Relaxed point defects in Pb8Zr5Ti3O24 (Pm)

Each is one defect in a periodic cell, named by the atoms that it adds and removes. Nearby atoms may have rearranged, and its site needn't be the most stable one. Unless it was free, the lattice is the bulk crystal's, which may come from another functional.

As in place of one Ti atom (AsO48Pb16Ti5Zr10, charge +1), loosely relaxed in r2SCAN:
80
Lattice="8.1863 -8.0968 -0.0082 -8.1863 -8.0968 0.0082 -8.0481 0 -8.4191" pbc="T T T"
Pb -8.133 -6.121 -8.418
Pb -3.856 -10.086 -8.304
Pb -12.045 -6.106 -8.294
Pb -12.065 -10.215 -8.157
Pb -3.88 -5.977 -8.165
O -3.928 -12.145 -6.787
O -1.763 -10.136 -6.761
O -11.962 -8.075 -6.8
O -3.775 -8.117 -6.809
O -9.948 -6.056 -6.752
O -5.708 -14.005 -6.683
O -5.707 -10.285 -6.682
O -9.85 -10.124 -6.739
O -1.662 -6.068 -6.747
O -3.727 -4.048 -6.675
O -7.607 -12.142 -6.64
O -7.854 -8.061 -6.577
O 0.332 -8.134 -6.587
As -5.802 -12.146 -6.525
O -5.665 -6.008 -6.549
O -7.791 -4.047 -6.459
O -5.664 -2.087 -6.548
Zr -14.05 -8.091 -6.412
Zr -5.864 -8.1 -6.422
Zr -1.743 -8.097 -6.356
Zr -9.923 -4.047 -6.354
Zr -9.87 -12.144 -6.347
Zr -9.93 -8.096 -6.349
Ti -5.935 -4.048 -6.328
O -5.652 -12.142 -4.754
O -5.713 -4.048 -4.514
O -1.809 -12.146 -4.381
O -9.939 -8.096 -4.366
O -5.683 -8.142 -4.424
O -1.753 -8.095 -4.373
O 2.503 -8.053 -4.431
O -1.627 -4.049 -4.368
Pb -4.199 -14.098 -4.098
Pb -4.194 -10.191 -4.097
Pb -4.202 -6.062 -4.091
Pb -4.201 -2.035 -4.091
Pb -7.888 -10.15 -3.93
Pb 0.288 -10.102 -3.935
Pb -7.898 -6.091 -3.925
Pb 0.304 -6.041 -3.944
O 0.409 -12.144 -2.474
O -7.77 -8.106 -2.489
O 0.416 -8.085 -2.497
O -3.951 -12.146 -2.355
O -5.852 -10.158 -2.406
O 2.312 -10.139 -2.434
O -5.874 -6.053 -2.425
O 2.334 -6.034 -2.413
O 0.44 -4.049 -2.447
O -1.529 -14.165 -2.325
O -1.527 -10.125 -2.324
O -3.924 -8.058 -2.304
O 4.263 -8.132 -2.314
O -1.506 -6.065 -2.321
O -3.927 -4.049 -2.349
O -1.507 -2.03 -2.32
Zr -1.889 -12.144 -2.229
Zr -10.084 -8.095 -2.239
Zr -1.899 -8.099 -2.246
Zr -1.891 -4.046 -2.229
Ti -5.914 -8.122 -2.092
Ti 2.272 -8.071 -2.102
Ti -5.935 -4.048 -2.033
Ti -5.928 -12.144 -1.945
O -5.952 -8.092 -0.294
O 2.235 -8.103 -0.303
O -1.613 -12.146 -0.211
O 2.255 -12.144 -0.233
O -1.605 -8.065 -0.232
O 6.582 -8.125 -0.24
O -1.644 -4.05 -0.206
O 2.281 -4.047 -0.186
Pb -0.026 -14.174 -0.003
Pb -0.028 -10.113 -0.001
Pb -0.087 -1.976 -0.001

As in place of one Ti atom (AsO48Pb16Ti5Zr10, charge -1), loosely relaxed in r2SCAN:
80
Lattice="8.1863 -8.0968 -0.0082 -8.1863 -8.0968 0.0082 -8.0481 0 -8.4191" pbc="T T T"
Pb -8.088 -14.216 -8.356
Pb -8.044 -10.009 -8.371
Pb -8.11 -2.02 -8.385
Pb -3.918 -10.155 -8.26
Pb -3.88 -5.986 -8.253
Pb -12.118 -10.224 -8.233
Pb -12.125 -5.989 -8.237
O -3.771 -12.212 -6.766
O -9.959 -10.127 -6.798
O -1.775 -10.11 -6.785
O -11.958 -8.027 -6.786
O -3.769 -7.995 -6.822
O -5.766 -5.985 -6.756
O -3.783 -4.109 -6.796
O -5.759 -14.1 -6.692
O -9.756 -6.072 -6.676
O -1.655 -6.061 -6.686
O -7.76 -12.073 -6.555
O -5.616 -10.181 -6.626
O 0.328 -8.137 -6.577
Ti -5.904 -12.131 -6.465
O -7.854 -8.266 -6.547
O -7.762 -3.937 -6.546
O -5.585 -2.085 -6.539
Zr -9.903 -12.134 -6.361
Zr -14.034 -8.082 -6.384
Zr -9.955 -8.091 -6.378
Zr -5.856 -8.078 -6.442
Zr -1.755 -8.089 -6.358
Zr -9.923 -4.043 -6.363
Ti -5.923 -4.042 -6.403
O -5.631 -12.158 -4.675
O -5.684 -4.145 -4.592
O -1.651 -12.093 -4.411
O -9.901 -8.256 -4.386
O 2.447 -8.234 -4.421
O -1.748 -8.13 -4.374
O -5.709 -7.99 -4.441
O -1.702 -3.97 -4.369
Pb -4.197 -2.018 -4.155
Pb -4.189 -6.079 -4.101
Pb -4.179 -10.265 -4.04
Pb 0.304 -10.064 -4.005
Pb -8.004 -9.963 -4.02
Pb -7.896 -6.066 -4.001
Pb -4.156 -13.87 -3.943
Pb 0.365 -6.12 -3.875
O -1.604 -14.189 -2.456
O 0.449 -12.243 -2.532
O -3.654 -12.045 -2.511
O 2.283 -10.237 -2.498
O 0.388 -8.136 -2.522
O -7.798 -8.028 -2.508
O -5.961 -10.042 -2.435
O 2.353 -6.323 -2.44
O -5.819 -6.068 -2.411
O -1.518 -6.069 -2.354
O -3.923 -4.068 -2.354
O -1.444 -10.099 -2.289
O 4.271 -8.307 -2.303
O -3.922 -8.122 -2.314
O 0.329 -4.047 -2.322
O -1.477 -2.021 -2.264
Zr -1.705 -12.135 -2.2
Zr -10.106 -8.092 -2.225
Zr -1.899 -8.103 -2.242
Zr -1.897 -4.035 -2.247
Ti 2.286 -8.158 -2.121
Ti -5.928 -8.053 -2.092
Ti -5.898 -4.052 -2.071
As -6.11 -11.96 -1.969
O 2.299 -12.127 -0.295
O 2.209 -8.238 -0.297
O -5.975 -8.12 -0.295
O -1.606 -12.233 -0.19
O -1.563 -8.045 -0.228
O 6.563 -8.011 -0.24
O -1.629 -4.095 -0.216
O 2.121 -3.758 -0.22
Pb -0.082 -6.039 -0.019

As in place of one Ti atom (AsO48Pb16Ti5Zr10, atomic moments summing to 0.9 μB), loosely relaxed in r2SCAN:
80
Lattice="8.1863 -8.0968 -0.0082 -8.1863 -8.0968 0.0082 -8.0481 0 -8.4191" pbc="T T T"
Pb -8.055 -10.018 -8.372
Pb -8.087 -5.997 -8.412
Pb -8.09 -2.008 -8.382
Pb -8.069 -14.17 -8.334
Pb -3.908 -10.155 -8.264
Pb -12.135 -5.984 -8.265
Pb -3.931 -5.943 -8.261
Pb -12.088 -10.206 -8.226
O -3.768 -12.222 -6.789
O -9.959 -10.13 -6.82
O -1.761 -10.119 -6.831
O -11.949 -8.013 -6.79
O -3.765 -8.016 -6.809
O -5.777 -14.1 -6.723
O -5.776 -5.984 -6.693
O -3.795 -4.117 -6.727
O -7.759 -12.058 -6.594
O -5.585 -10.189 -6.605
O 0.335 -8.183 -6.582
O -9.71 -6.067 -6.612
O -1.595 -6.062 -6.627
O -5.594 -2.1 -6.562
Ti -5.9 -12.135 -6.462
O -7.844 -8.299 -6.532
O -7.743 -3.939 -6.549
Zr -9.916 -12.135 -6.353
Zr -14.034 -8.092 -6.41
Zr -9.943 -8.089 -6.382
Zr -5.85 -8.077 -6.435
Zr -1.755 -8.091 -6.369
Zr -9.924 -4.038 -6.363
Ti -5.898 -4.04 -6.312
O -5.632 -12.187 -4.669
O -5.732 -4.14 -4.516
O -1.777 -12.02 -4.392
O -9.926 -8.306 -4.383
O -1.77 -8.217 -4.377
O 2.495 -8.162 -4.434
O -5.674 -8.068 -4.421
O -1.654 -3.929 -4.363
Pb -4.171 -10.18 -4.159
Pb -4.175 -6.082 -4.08
Pb -4.172 -1.937 -4.106
Pb -4.165 -13.984 -4.013
Pb 0.239 -10.057 -3.986
Pb -8.036 -9.998 -4.047
Pb -7.908 -6.056 -3.968
Pb 0.372 -6.071 -3.904
O -1.659 -14.183 -2.509
O 0.382 -12.244 -2.483
O 2.275 -10.206 -2.482
O -7.787 -8.052 -2.522
O 0.394 -8.123 -2.528
O -3.862 -12.08 -2.386
O -5.9 -10.149 -2.433
O 2.37 -6.248 -2.428
O -5.836 -6.081 -2.408
O -1.523 -6.061 -2.421
O 0.445 -4.068 -2.387
O -1.491 -10.112 -2.252
O 4.273 -8.287 -2.312
O -3.92 -8.108 -2.319
O -3.921 -4.077 -2.346
Zr -1.818 -12.137 -2.207
Zr -10.085 -8.098 -2.21
Zr -1.891 -8.091 -2.232
Zr -1.909 -4.04 -2.241
O -1.473 -2.035 -2.246
Ti 2.268 -8.119 -2.108
Ti -5.92 -8.024 -2.107
Ti -5.937 -4.012 -2.089
As -5.988 -11.93 -2.045
O 2.286 -12.109 -0.315
O 2.203 -8.204 -0.296
O -5.968 -8.131 -0.317
O 2.291 -3.889 -0.328
O -1.686 -12.269 -0.202
O -1.559 -8.009 -0.223
O 6.586 -8.003 -0.24
O -1.611 -4.137 -0.224
